Relaxed structures from a DFT study of gaseous AsH2Me; name: methylarsine

They can include metastable forms and fragments. An ion may have rearranged or come apart. Learned potentials proposed many of the starting structures.

The neutral form of AsH2Me (1 As, 1 C and 5 H atoms, singlet), relaxed in ωB97X-D3(BJ):
7
pbc="F F F"
As -0.468 1.18 0.029
H 0.946 1.654 0.32
H -0.25 1.224 -1.474
C -0.096 -0.742 0.242
H -0.949 -1.305 -0.138
H 0.806 -1.051 -0.284
H 0.011 -0.958 1.305

The cation of AsH2Me (1 As, 1 C and 5 H atoms, charge +1, doublet), relaxed in ωB97X-D3(BJ):
7
pbc="F F F"
As -0.275 1.042 0.115
H 0.844 1.76 0.799
H -0.473 1.638 -1.243
C -0.061 -0.858 0.091
H -0.928 -1.304 -0.395
H 0.85 -1.064 -0.482
H 0.042 -1.214 1.115
